Relaxed structures from a DFT study of interstitial O in amorphous In-Ga oxide (In:Ga = 1:2)

They can include metastable forms and reference structures, such as a clean host or a free molecule. Learned potentials proposed many of the starting structures, and made any amorphous part.

A periodic cell (Ga48In24O109), relaxed in r2SCAN:
181
Lattice="13.0356 0 0 0 13.0356 0 0 0 13.0356" pbc="T T T"
Ga 10.905 0.453 0.105
O 1.111 6.444 0.146
O 1.036 1.846 0.161
O 3.771 2.903 0.233
O 6.441 4.651 0.298
O 6.162 8.786 0.388
O 4.229 10.833 0.36
O 11.216 2.174 0.589
O 8.778 8.264 0.656
Ga 9.958 9.761 0.726
O 3.893 5.7 0.762
O 3.237 8.417 0.888
Ga 12.878 2.988 0.986
Ga 4.795 4.16 1.084
In 5.508 12.274 1.108
In 2.761 1.262 1.198
In 2.288 10.433 1.152
O 7.229 2.309 1.406
Ga 7.902 4.103 1.371
In 10.355 6.802 1.401
O 0.457 9.37 1.373
O 10.975 12.542 1.676
O 1.562 12.496 1.838
Ga 0.941 5.85 1.876
O 8.881 10.668 1.897
O 1.075 3.997 1.981
O 10.927 8.736 2.023
O 9.069 5.335 2.088
In 7.296 9.233 2.117
In 4.116 7.114 2.255
O 12.232 6.185 2.355
O 4.366 0.375 2.455
Ga 9.377 12.27 2.635
O 7.69 13.025 2.575
O 6.043 10.922 2.656
O 4.779 3.67 2.835
In 12.771 12.865 2.814
O 12.567 1.946 2.898
Ga 12.474 9.18 2.915
O 5.889 6.123 3.031
O 2.288 6.379 3.05
O 2.35 1.783 3.229
Ga 7.719 1.834 3.164
O 2.917 10.541 3.206
O 7.539 3.804 3.422
O 5.201 8.506 3.352
O 9.565 1.627 3.571
Ga 1.116 3.11 3.623
Ga 4.608 10.159 3.639
O 12.529 10.916 3.624
In 2.753 12.549 3.682
O 7.826 8.334 3.921
Ga 8.828 5.187 3.98
In 4.308 2.091 4.132
Ga 11.181 2.638 4.063
Ga 5.896 4.602 4.119
O 10.032 6.673 4.159
In 6.701 12.171 4.309
O 12.901 8.128 4.379
O 6.453 1.214 4.517
O 12.646 3.919 4.5
In 12.07 6.133 4.452
Ga 6.259 7.362 4.455
O 9.594 12.145 4.452
Ga 2.698 5.659 4.721
O 10.052 4.018 4.789
O 0.927 12.82 4.81
O 2.269 3.87 4.945
Ga 9.355 8.178 4.937
O 7.34 5.829 5.176
O 4.32 6.289 5.204
O 5.034 11.058 5.173
Ga 0.261 11.142 5.279
O 3.559 0.501 5.37
Ga 9.509 0.741 5.398
O 10.467 9.562 5.379
O 11.244 1.387 5.516
O 5.296 3.444 5.463
O 7.557 10.734 5.566
O 1.189 6.21 5.678
O 1.493 9.911 5.807
Ga 1.016 8.069 5.947
Ga 9.347 10.98 5.987
O 8.527 2.142 6.239
O 5.945 8.21 6.162
Ga 1.935 0.731 6.332
In 0.584 4.258 6.411
O 11.724 5.622 6.451
Ga 6.049 10.062 6.515
O 0.676 2.036 6.587
In 6.473 2.151 6.58
Ga 9.677 3.525 6.557
O 12.203 11.265 6.742
O 9.077 7.554 6.752
O 2.861 8.145 6.763
Ga 4.481 7.207 6.921
O 9.31 12.624 6.897
Ga 7.426 6.14 7.086
Ga 12.036 1.577 7.159
Ga 11.413 9.63 7.211
O 12.665 8.259 7.328
Ga 2.684 9.984 7.28
O 2.034 12.085 7.307
O 6.196 0.255 7.444
O 8.88 4.96 7.364
Ga 10.312 6.248 7.357
O 5.631 5.749 7.49
O 4.472 10.566 7.647
O 3.164 1.5 7.662
O 11.115 3.119 7.668
In 4.182 12.711 7.705
O 9.7 10.079 7.759
O 7.071 10.166 8.167
O 0.745 4.209 8.431
Ga 8.447 8.832 8.389
O 6.416 3.209 8.458
In 0.216 11.773 8.527
In 8.001 12.63 8.468
O 12.062 0.531 8.642
O 3.312 4.372 8.667
O 7.545 7.183 8.693
Ga 5.148 4.538 8.813
O 4.678 7.913 8.788
Ga 2.875 2.583 9.03
O 1.983 9.705 9.028
O 10.8 6.105 9.114
O 8.759 1.528 9.156
O 12.067 10.107 9.24
In 11.867 4.258 9.338
O 1.917 7.072 9.428
In 0.246 8.326 9.386
In 5.553 10.544 9.649
Ga 7.762 2.936 9.74
Ga 1.762 5.25 9.669
O 4.207 12.34 9.82
Ga 6.087 7.289 9.879
Ga 3.226 8.34 9.868
O 9.393 8.565 10.012
In 10.55 0.929 10.081
O 9.488 12.071 10.113
O 1.312 12.348 10.109
O 6.843 12.22 10.207
O 4.287 2.47 10.33
O 8.304 4.554 10.442
O 5.624 5.501 10.357
O 1.704 2.474 10.498
O 0.051 5.413 10.542
In 9.438 6.519 10.609
In 10.421 10.257 10.564
O 10.967 2.945 10.699
O 6.411 8.936 10.718
In 5.368 0.729 10.928
O 3.894 9.941 10.855
Ga 2.64 11.327 10.893
O 6.884 2.234 11.255
O 2.69 4.948 11.304
In 0.817 0.808 11.411
O 12.8 8.05 11.418
O 3.865 7.579 11.504
O 11.871 0.168 11.608
Ga 3.1 3.198 11.608
Ga 6.948 5.081 11.616
O 7.618 6.832 11.599
Ga 8.128 12.089 11.613
Ga 12.585 6.171 12.106
O 8.573 10.363 12.117
Ga 7.57 8.654 12.193
O 1.468 10.426 12.167
O 2.706 12.771 12.2
O 10.701 6.42 12.342
O 9.203 0.517 12.366
Ga 10.653 3.529 12.436
Ga 2.852 6.409 12.473
O 11.271 10.19 12.507
O 3.962 0.393 12.576
Ga 4.459 9.097 12.646
Ga 13.006 9.449 12.607
O 6.726 13.019 12.667
Ga 7.82 1.745 12.791
O 8.887 3.473 12.89
O 12.163 4.428 13.022

A periodic cell (Ga48In24O109), relaxed in HSE06:
181
Lattice="13.0356 0 0 0 13.0356 0 0 0 13.0356" pbc="T T T"
Ga 10.907 0.438 0.113
O 1.057 1.865 0.136
O 1.112 6.424 0.15
O 3.759 2.916 0.235
O 6.455 4.623 0.285
O 4.178 10.84 0.333
O 6.154 8.83 0.376
O 11.245 2.154 0.589
O 8.76 8.268 0.67
Ga 9.955 9.744 0.715
O 3.921 5.713 0.75
O 3.243 8.441 0.934
Ga 12.89 2.993 0.964
Ga 4.801 4.162 1.077
In 5.454 12.252 1.082
In 2.756 1.284 1.204
In 2.267 10.428 1.169
O 7.26 2.283 1.419
Ga 7.918 4.08 1.362
In 10.352 6.799 1.405
O 0.443 9.375 1.369
O 10.988 12.546 1.69
O 1.556 12.517 1.839
Ga 0.924 5.846 1.881
O 8.897 10.66 1.895
O 1.051 3.995 1.986
O 10.932 8.727 2.007
O 9.069 5.33 2.078
In 7.301 9.246 2.107
In 4.099 7.108 2.263
O 4.357 0.373 2.436
O 12.224 6.188 2.366
O 6.034 10.929 2.628
O 7.741 13.008 2.636
Ga 9.41 12.235 2.67
O 4.805 3.65 2.818
In 12.774 12.867 2.823
O 12.572 1.937 2.928
Ga 12.466 9.185 2.914
O 5.86 6.118 3.042
O 2.285 6.358 3.041
O 2.367 1.808 3.223
Ga 7.74 1.821 3.179
O 2.927 10.575 3.199
O 5.193 8.504 3.338
O 7.552 3.801 3.411
O 9.575 1.637 3.607
Ga 1.105 3.11 3.627
Ga 4.608 10.157 3.62
O 12.548 10.918 3.623
In 2.746 12.57 3.671
O 7.815 8.341 3.911
Ga 8.834 5.182 3.973
In 4.331 2.079 4.116
Ga 11.188 2.641 4.084
Ga 5.912 4.587 4.099
O 10.024 6.675 4.149
In 6.676 12.173 4.292
Ga 6.252 7.364 4.442
O 12.897 8.135 4.376
O 6.446 1.211 4.512
O 12.638 3.928 4.506
In 12.06 6.151 4.457
O 9.69 12.142 4.475
Ga 2.68 5.667 4.724
O 10.046 4.02 4.798
O 0.934 12.823 4.81
O 2.24 3.887 4.948
Ga 9.341 8.172 4.935
O 7.339 5.834 5.16
O 4.292 6.302 5.209
O 5.045 11.048 5.152
O 3.552 0.514 5.349
Ga 0.269 11.15 5.281
Ga 9.524 0.737 5.411
O 5.31 3.436 5.445
O 10.449 9.552 5.384
O 7.556 10.761 5.548
O 11.239 1.415 5.553
O 1.174 6.225 5.672
O 1.495 9.918 5.811
Ga 1.006 8.08 5.952
Ga 9.342 10.984 5.987
O 5.931 8.218 6.141
O 8.519 2.136 6.249
Ga 1.947 0.736 6.333
In 0.575 4.275 6.403
O 11.714 5.645 6.445
Ga 6.055 10.065 6.498
O 0.692 2.042 6.602
In 6.471 2.159 6.583
Ga 9.673 3.514 6.558
O 9.077 7.546 6.746
O 12.215 11.26 6.746
O 2.85 8.153 6.764
Ga 4.47 7.22 6.902
O 9.274 12.624 6.901
Ga 7.424 6.139 7.068
Ga 12.055 1.603 7.177
Ga 11.41 9.636 7.201
O 8.869 4.954 7.347
O 12.667 8.277 7.337
Ga 2.687 9.985 7.28
O 2.031 12.098 7.316
Ga 10.297 6.233 7.361
O 6.186 0.287 7.472
O 5.629 5.765 7.484
O 4.47 10.582 7.633
O 3.183 1.49 7.665
O 11.114 3.132 7.677
O 9.701 10.078 7.75
In 4.184 12.711 7.735
O 7.054 10.132 8.15
O 0.726 4.248 8.415
Ga 8.451 8.829 8.376
O 6.416 3.222 8.467
In 0.215 11.781 8.527
In 7.998 12.684 8.482
O 12.063 0.533 8.64
O 3.323 4.356 8.686
O 7.546 7.184 8.67
Ga 5.154 4.559 8.807
O 4.657 7.911 8.778
Ga 2.914 2.567 9.039
O 1.988 9.696 9.025
O 10.769 6.071 9.12
O 8.771 1.543 9.18
O 12.07 10.121 9.245
In 11.865 4.259 9.343
O 1.904 7.07 9.434
In 0.26 8.354 9.381
In 5.561 10.536 9.639
Ga 1.753 5.248 9.664
Ga 7.75 2.938 9.762
Ga 6.087 7.304 9.827
O 4.231 12.334 9.829
Ga 3.218 8.335 9.87
O 9.412 8.56 9.987
In 10.564 0.923 10.079
O 9.498 12.078 10.123
O 1.302 12.32 10.124
O 6.857 12.202 10.201
O 5.63 5.535 10.349
O 4.292 2.442 10.355
O 1.714 2.453 10.478
O 8.291 4.551 10.471
In 10.416 10.257 10.549
O 0.049 5.387 10.556
In 9.459 6.535 10.63
O 10.978 2.933 10.696
O 6.413 8.922 10.697
O 3.902 9.94 10.841
In 5.372 0.706 10.946
Ga 2.639 11.314 10.917
O 6.897 2.178 11.258
O 2.686 4.929 11.295
In 0.823 0.802 11.402
O 12.827 8.051 11.406
O 3.808 7.599 11.528
O 11.877 0.187 11.615
Ga 3.09 3.179 11.607
Ga 6.943 5.124 11.618
O 7.655 6.843 11.617
Ga 8.129 12.075 11.616
Ga 12.589 6.174 12.102
O 8.572 10.347 12.104
Ga 7.555 8.66 12.19
O 1.469 10.421 12.184
O 2.71 12.796 12.168
O 9.196 0.481 12.402
Ga 10.662 3.491 12.434
O 10.72 6.461 12.354
Ga 2.845 6.373 12.467
O 11.261 10.169 12.489
O 3.929 0.398 12.572
Ga 13.003 9.447 12.6
Ga 4.43 9.094 12.658
O 6.709 12.982 12.675
Ga 7.826 1.719 12.802
O 8.907 3.43 12.899
O 12.143 4.427 13.021

A periodic cell (Ga48In24O109, charge -1, net moment 1 μB), relaxed in r2SCAN:
181
Lattice="13.0356 0 0 0 13.0356 0 0 0 13.0356" pbc="T T T"
Ga 10.909 0.43 0.091
O 3.843 2.757 0.138
O 1.182 6.394 0.164
O 6.494 4.606 0.277
O 11.404 2.165 0.422
O 6.211 8.599 0.403
O 4.388 10.806 0.373
Ga 13.009 3.102 0.559
O 3.957 5.633 0.683
O 8.853 8.259 0.711
Ga 10.005 9.782 0.812
O 3.335 8.414 0.908
In 2.802 1.049 0.951
Ga 4.814 4.048 0.993
In 2.426 10.375 1.235
Ga 7.977 4.048 1.321
In 5.699 12.169 1.285
O 7.256 2.294 1.418
O 0.547 9.352 1.422
In 10.389 6.837 1.526
O 10.959 12.566 1.698
O 1.539 12.466 1.763
O 0.964 3.941 1.858
Ga 0.97 5.82 1.884
In 7.4 9.19 2.045
O 9.136 5.253 2.072
O 10.971 8.774 2.127
O 8.975 10.648 2.067
In 4.201 7.05 2.202
O 4.376 0.339 2.303
O 12.271 6.138 2.36
O 7.597 12.961 2.493
Ga 9.371 12.341 2.677
O 4.778 3.732 2.797
O 6.112 10.727 2.782
In 12.789 12.793 2.821
Ga 12.543 9.195 2.946
O 2.267 1.772 2.96
O 5.966 6.148 3.032
O 2.361 6.272 3.01
O 12.489 1.796 3.055
Ga 7.72 1.785 3.168
O 2.995 10.631 3.251
O 7.556 3.759 3.42
O 9.557 1.543 3.54
Ga 0.929 2.985 3.467
In 2.806 12.659 3.588
O 4.901 8.363 3.665
O 12.563 10.902 3.708
Ga 4.622 10.108 3.789
O 7.816 8.322 3.885
Ga 8.844 5.144 3.977
Ga 11.11 2.524 4.139
Ga 5.942 4.595 4.104
O 10.037 6.692 4.067
In 3.887 2.449 4.183
O 12.972 8.077 4.348
In 12.066 6.119 4.445
In 6.928 11.977 4.386
O 12.59 3.886 4.466
Ga 6.297 7.361 4.465
O 9.327 12.15 4.526
Ga 2.684 5.579 4.699
O 7.092 0.988 4.802
O 2.224 3.748 4.778
O 10.015 3.963 4.838
O 0.99 12.818 4.8
Ga 9.366 8.217 4.897
O 3.538 0.661 5.247
O 7.373 5.782 5.184
O 4.34 5.998 5.284
O 5.145 11.068 5.259
Ga 0.372 11.151 5.343
O 5.38 3.315 5.371
O 10.502 9.579 5.43
Ga 9.249 0.794 5.518
O 11.083 1.315 5.635
O 1.162 6.105 5.622
O 7.632 10.489 5.699
O 1.601 9.869 5.753
Ga 1.057 8.014 5.901
Ga 9.378 10.946 6.094
O 5.979 8.124 6.222
Ga 1.951 0.751 6.313
In 0.435 4.186 6.381
O 11.65 5.588 6.433
O 8.565 2.271 6.523
O 0.628 2 6.623
In 6.475 2.072 6.591
O 9.041 7.546 6.635
O 2.911 8.017 6.632
Ga 6.075 9.982 6.614
Ga 9.756 3.646 6.676
O 12.359 11.215 6.849
Ga 4.507 7.082 6.902
O 9.239 12.584 6.998
Ga 7.553 6.261 7.088
Ga 12.005 1.446 7.221
O 12.718 8.21 7.225
Ga 2.787 9.823 7.21
Ga 11.496 9.61 7.274
O 2.104 12.138 7.265
Ga 10.393 6.449 7.393
O 6.167 0.189 7.478
O 9.027 5.103 7.529
O 3.25 1.543 7.576
O 5.77 5.768 7.565
O 11.221 3.105 7.722
O 4.499 10.492 7.67
In 4.165 12.677 7.736
O 9.764 9.997 7.865
O 7.068 10.236 8.311
O 0.703 4.424 8.356
O 6.254 3.073 8.495
In 7.875 12.481 8.544
O 3.367 4.402 8.642
Ga 8.45 8.953 8.641
O 12.158 0.402 8.727
O 7.567 7.322 8.723
In 0.528 11.491 8.653
Ga 5.195 4.558 8.834
O 4.575 7.912 8.771
O 1.948 9.725 8.861
Ga 2.941 2.587 8.973
O 10.92 7.053 9.028
O 8.684 1.38 9.275
O 1.911 7.095 9.319
O 12.13 9.956 9.267
In 12.981 7.869 9.352
In 11.976 4.108 9.465
Ga 1.827 5.281 9.584
In 5.461 10.542 9.748
Ga 7.569 2.716 9.762
Ga 6.011 7.323 9.789
O 4.201 12.335 9.81
Ga 3.088 8.433 9.872
In 10.485 0.692 10.034
O 1.5 2.606 10.144
O 9.393 11.913 10.159
O 1.397 12.456 10.235
O 8.073 4.414 10.264
O 6.766 12.168 10.331
O 4.08 2.382 10.435
O 5.647 5.556 10.382
O 12.979 5.727 10.377
O 9.168 8.783 10.404
O 10.229 4.656 10.637
In 10.59 10.294 10.628
O 11.561 2.432 10.718
In 9.748 6.711 10.764
O 6.288 8.867 10.819
In 0.352 1.058 10.931
O 3.77 9.992 10.916
In 5.161 0.684 11.141
Ga 2.759 11.637 11.225
O 6.735 2.152 11.315
O 2.526 4.847 11.296
O 3.775 7.578 11.461
O 0.046 8.164 11.459
Ga 7.001 5.136 11.623
O 11.775 12.893 11.61
Ga 2.757 3.025 11.651
O 7.858 6.759 11.664
Ga 8.056 12.039 11.698
Ga 12.676 6.314 12.116
O 3.425 0.064 12.236
Ga 10.656 3.497 12.154
Ga 7.662 8.621 12.158
O 9.171 0.472 12.399
Ga 2.883 6.314 12.41
O 8.437 10.412 12.421
O 1.533 10.672 12.357
O 10.932 6.828 12.522
Ga 4.536 9.054 12.615
O 11.319 10.165 12.583
O 1.252 2.047 12.712
O 12.18 4.473 12.698
Ga 0.084 9.553 12.654
O 6.645 13.027 12.727
Ga 7.773 1.687 12.792
O 8.933 3.344 12.817

A periodic cell (Ga48In24O109, charge -1, net moment 1 μB), relaxed in HSE06:
181
Lattice="13.0356 0 0 0 13.0356 0 0 0 13.0356" pbc="T T T"
Ga 10.911 0.433 0.098
O 3.828 2.769 0.142
O 1.187 6.375 0.166
O 6.505 4.588 0.257
O 11.421 2.16 0.423
O 6.211 8.655 0.372
O 4.345 10.813 0.387
Ga 13.017 3.101 0.533
O 3.971 5.641 0.686
O 8.844 8.253 0.711
Ga 10.005 9.763 0.793
In 2.798 1.053 0.947
Ga 4.818 4.049 0.986
O 3.337 8.43 0.961
Ga 7.987 4.032 1.309
In 2.406 10.381 1.263
In 5.668 12.16 1.273
O 7.272 2.281 1.424
O 0.537 9.361 1.43
In 10.384 6.834 1.532
O 10.96 12.584 1.712
O 1.527 12.481 1.774
O 0.93 3.932 1.861
Ga 0.956 5.805 1.884
In 7.402 9.196 2.03
O 8.976 10.642 2.036
O 9.13 5.253 2.062
O 10.973 8.769 2.115
In 4.167 7.039 2.228
O 4.359 0.331 2.28
O 12.268 6.146 2.366
O 7.614 12.955 2.504
Ga 9.375 12.316 2.677
O 4.796 3.711 2.785
O 6.118 10.733 2.76
In 12.787 12.791 2.835
O 2.268 1.789 2.946
O 5.929 6.142 3.044
O 2.345 6.248 3.013
Ga 12.532 9.2 2.954
O 12.485 1.779 3.106
Ga 7.734 1.774 3.174
O 3.006 10.664 3.257
O 7.569 3.755 3.409
Ga 0.914 2.98 3.47
O 9.557 1.553 3.581
O 4.906 8.373 3.646
In 2.801 12.686 3.584
O 12.575 10.904 3.719
Ga 4.629 10.116 3.772
O 7.815 8.315 3.861
Ga 8.851 5.139 3.968
O 10.039 6.69 4.044
Ga 5.961 4.576 4.083
In 3.867 2.48 4.183
Ga 11.11 2.524 4.172
In 12.063 6.13 4.441
O 12.97 8.08 4.353
In 6.934 11.976 4.372
O 12.583 3.893 4.475
Ga 6.294 7.365 4.451
O 9.34 12.145 4.522
Ga 2.663 5.579 4.712
O 7.099 0.976 4.807
O 2.212 3.752 4.768
O 0.998 12.816 4.807
O 10.008 3.967 4.855
Ga 9.365 8.209 4.88
O 3.518 0.699 5.229
O 7.373 5.785 5.165
O 5.161 11.071 5.238
O 4.307 6.004 5.298
O 5.391 3.308 5.354
O 10.492 9.574 5.424
Ga 0.386 11.155 5.353
Ga 9.242 0.789 5.518
O 1.147 6.108 5.628
O 11.067 1.333 5.676
O 7.627 10.484 5.673
O 1.602 9.868 5.772
Ga 1.045 8.017 5.914
Ga 9.364 10.937 6.085
O 5.962 8.135 6.202
Ga 1.952 0.762 6.318
In 0.401 4.205 6.392
O 11.653 5.612 6.421
O 8.549 2.262 6.533
O 0.629 2.014 6.625
In 6.467 2.069 6.587
O 9.054 7.521 6.601
O 2.896 8.012 6.644
Ga 6.074 9.991 6.597
Ga 9.736 3.632 6.684
Ga 4.501 7.088 6.887
O 12.378 11.207 6.863
O 9.2 12.569 6.986
Ga 7.561 6.264 7.064
Ga 12.014 1.473 7.241
O 12.717 8.221 7.242
Ga 2.796 9.807 7.218
Ga 11.495 9.616 7.275
O 2.103 12.158 7.278
Ga 10.385 6.44 7.39
O 6.146 0.215 7.506
O 9.019 5.1 7.521
O 3.255 1.536 7.585
O 5.776 5.789 7.562
O 11.217 3.132 7.73
O 4.499 10.503 7.657
O 9.759 9.983 7.844
In 4.154 12.678 7.769
O 7.063 10.252 8.294
O 0.688 4.425 8.364
O 6.267 3.09 8.494
In 7.866 12.504 8.546
O 12.157 0.421 8.738
O 3.378 4.399 8.657
O 7.575 7.343 8.681
Ga 8.44 8.98 8.655
In 0.548 11.471 8.659
Ga 5.207 4.573 8.824
O 4.561 7.91 8.77
O 1.966 9.73 8.869
Ga 2.962 2.587 8.977
O 10.933 7.006 9.031
O 8.692 1.376 9.286
O 1.896 7.098 9.344
O 12.129 9.955 9.275
In 12.97 7.861 9.362
In 11.955 4.125 9.475
Ga 1.818 5.279 9.583
Ga 6.027 7.33 9.74
In 5.47 10.539 9.745
Ga 7.563 2.703 9.769
O 4.215 12.325 9.824
Ga 3.091 8.428 9.884
In 10.491 0.694 10.037
O 1.519 2.584 10.138
O 9.41 11.918 10.157
O 8.09 4.386 10.298
O 6.781 12.153 10.328
O 1.388 12.431 10.253
O 4.089 2.364 10.441
O 5.67 5.577 10.364
O 12.975 5.716 10.387
O 9.206 8.779 10.38
In 10.594 10.302 10.629
O 11.554 2.445 10.712
O 10.193 4.656 10.654
In 9.774 6.725 10.779
O 6.331 8.863 10.76
In 0.356 1.054 10.91
O 3.793 9.992 10.923
In 5.164 0.669 11.148
Ga 2.763 11.627 11.248
O 6.746 2.107 11.314
O 2.527 4.835 11.289
O 3.741 7.596 11.495
O 0.034 8.158 11.464
Ga 2.761 3.011 11.643
Ga 7.007 5.164 11.615
O 11.777 12.922 11.612
O 7.881 6.769 11.654
Ga 8.065 12.028 11.695
Ga 12.679 6.308 12.12
Ga 7.653 8.626 12.142
O 3.43 0.067 12.239
Ga 10.657 3.487 12.158
O 9.169 0.449 12.418
Ga 2.885 6.288 12.408
O 8.464 10.394 12.388
O 1.543 10.653 12.373
O 10.938 6.822 12.536
Ga 4.5 9.063 12.646
O 11.324 10.163 12.575
O 1.255 2.044 12.696
O 12.174 4.468 12.693
Ga 0.087 9.546 12.658
O 6.643 12.994 12.733
Ga 7.775 1.664 12.801
O 8.949 3.307 12.833

A periodic cell (Ga48In24O109, charge -2), relaxed in r2SCAN:
181
Lattice="13.0356 0 0 0 13.0356 0 0 0 13.0356" pbc="T T T"
Ga 10.927 0.427 0.086
O 3.842 2.766 0.153
O 1.177 6.408 0.171
O 6.479 4.6 0.262
O 11.42 2.161 0.404
O 6.223 8.628 0.384
O 4.379 10.82 0.38
Ga 13.018 3.089 0.575
O 3.955 5.645 0.689
O 8.853 8.254 0.715
Ga 10.003 9.779 0.812
O 3.352 8.437 0.949
In 2.816 1.051 0.959
Ga 4.816 4.057 1.001
Ga 8.012 4.054 1.232
In 2.423 10.382 1.244
In 5.706 12.166 1.289
O 7.306 2.308 1.404
O 0.544 9.361 1.428
In 10.391 6.826 1.49
O 10.964 12.568 1.7
O 1.544 12.467 1.77
O 0.979 3.934 1.87
Ga 0.963 5.812 1.879
In 7.403 9.183 2.039
O 9.127 5.245 2.06
O 10.966 8.763 2.128
O 8.97 10.658 2.057
In 4.184 7.046 2.225
O 4.382 0.335 2.313
O 12.264 6.131 2.358
O 7.593 12.973 2.502
Ga 9.373 12.351 2.677
O 4.779 3.722 2.802
O 6.121 10.724 2.782
In 12.79 12.791 2.823
Ga 12.534 9.193 2.947
O 2.272 1.764 2.974
O 5.951 6.142 3.044
O 2.347 6.265 3.022
O 12.497 1.796 3.053
Ga 7.736 1.804 3.166
O 2.998 10.633 3.261
O 7.557 3.746 3.448
O 9.569 1.535 3.523
Ga 0.934 2.984 3.479
In 2.808 12.658 3.599
O 4.901 8.363 3.674
O 12.549 10.901 3.708
Ga 4.629 10.109 3.786
O 7.811 8.316 3.882
Ga 8.84 5.127 3.969
Ga 11.111 2.515 4.136
Ga 5.952 4.581 4.103
O 10.026 6.678 4.063
In 3.884 2.452 4.199
In 12.059 6.123 4.44
O 12.968 8.078 4.35
In 6.934 11.983 4.389
O 12.586 3.885 4.463
Ga 6.294 7.356 4.474
O 9.327 12.144 4.526
Ga 2.672 5.579 4.718
O 7.127 0.994 4.816
O 2.223 3.746 4.784
O 10.017 3.952 4.837
O 0.985 12.81 4.799
Ga 9.359 8.203 4.899
O 7.366 5.779 5.188
O 5.15 11.079 5.25
O 3.538 0.658 5.26
O 4.323 6.005 5.303
Ga 0.353 11.148 5.345
O 5.381 3.312 5.374
O 10.494 9.565 5.434
Ga 9.24 0.788 5.521
O 11.081 1.293 5.62
O 1.147 6.104 5.63
O 7.63 10.484 5.693
O 1.588 9.874 5.751
Ga 1.053 8.015 5.909
Ga 9.374 10.934 6.101
O 5.97 8.131 6.222
Ga 1.946 0.748 6.322
In 0.393 4.181 6.391
O 11.64 5.596 6.427
O 8.584 2.27 6.542
O 0.62 1.99 6.6
In 6.487 2.082 6.605
O 9.031 7.532 6.632
O 2.908 8.038 6.62
Ga 6.074 9.988 6.615
Ga 9.778 3.645 6.685
Ga 4.499 7.094 6.912
O 12.344 11.202 6.851
O 9.234 12.576 6.999
Ga 7.551 6.249 7.097
Ga 12.003 1.428 7.208
O 12.72 8.205 7.235
Ga 2.779 9.845 7.205
Ga 11.492 9.597 7.302
O 2.098 12.137 7.267
Ga 10.389 6.447 7.404
O 6.177 0.178 7.458
O 9.029 5.095 7.529
O 3.231 1.547 7.587
O 5.767 5.779 7.581
O 11.281 3.117 7.681
O 4.495 10.517 7.654
In 4.168 12.694 7.731
O 9.753 9.98 7.869
O 0.757 4.424 8.347
O 7.066 10.232 8.308
O 6.199 3.03 8.495
O 3.391 4.414 8.65
In 7.88 12.512 8.558
O 12.148 0.37 8.7
O 7.555 7.317 8.726
Ga 8.442 8.946 8.664
In 0.511 11.493 8.66
O 4.569 7.977 8.758
Ga 5.228 4.57 8.875
O 1.948 9.76 8.859
Ga 2.953 2.61 8.98
O 10.897 7.07 9.031
O 8.684 1.402 9.302
O 1.938 7.126 9.266
O 12.118 9.944 9.274
In 12.97 7.837 9.366
In 12.066 4.086 9.479
Ga 1.872 5.317 9.578
In 5.461 10.549 9.735
Ga 7.565 2.77 9.78
Ga 5.987 7.348 9.775
O 4.212 12.354 9.801
Ga 3.076 8.468 9.872
In 10.495 0.68 10.04
O 1.508 2.608 10.155
O 7.855 4.468 10.237
O 9.404 11.9 10.152
O 1.403 12.46 10.233
O 6.775 12.158 10.334
O 4.085 2.389 10.449
O 5.464 5.66 10.415
O 0.039 5.756 10.369
O 9.15 8.729 10.42
O 10.424 4.632 10.593
In 10.564 10.245 10.643
O 11.628 2.375 10.703
In 9.669 6.541 10.718
O 6.282 8.881 10.813
O 3.776 10.023 10.913
In 0.366 1.05 10.957
In 5.174 0.683 11.139
Ga 2.763 11.647 11.228
O 6.745 2.102 11.317
O 2.547 4.852 11.302
O 3.707 7.636 11.489
O 0.047 8.169 11.465
Ga 6.874 5.162 11.575
O 11.791 12.863 11.618
Ga 2.763 3.03 11.658
O 7.819 6.75 11.682
Ga 8.068 12.03 11.698
Ga 10.7 3.525 12.087
Ga 12.666 6.299 12.1
Ga 7.684 8.608 12.129
O 3.434 0.071 12.237
O 9.19 0.453 12.397
Ga 2.875 6.317 12.413
O 8.478 10.399 12.401
O 1.535 10.679 12.363
O 10.91 6.799 12.49
Ga 4.534 9.068 12.627
O 11.323 10.159 12.591
O 1.268 2.038 12.729
O 12.23 4.468 12.712
Ga 0.088 9.555 12.655
O 6.668 12.999 12.739
Ga 7.803 1.679 12.776
O 8.978 3.327 12.778
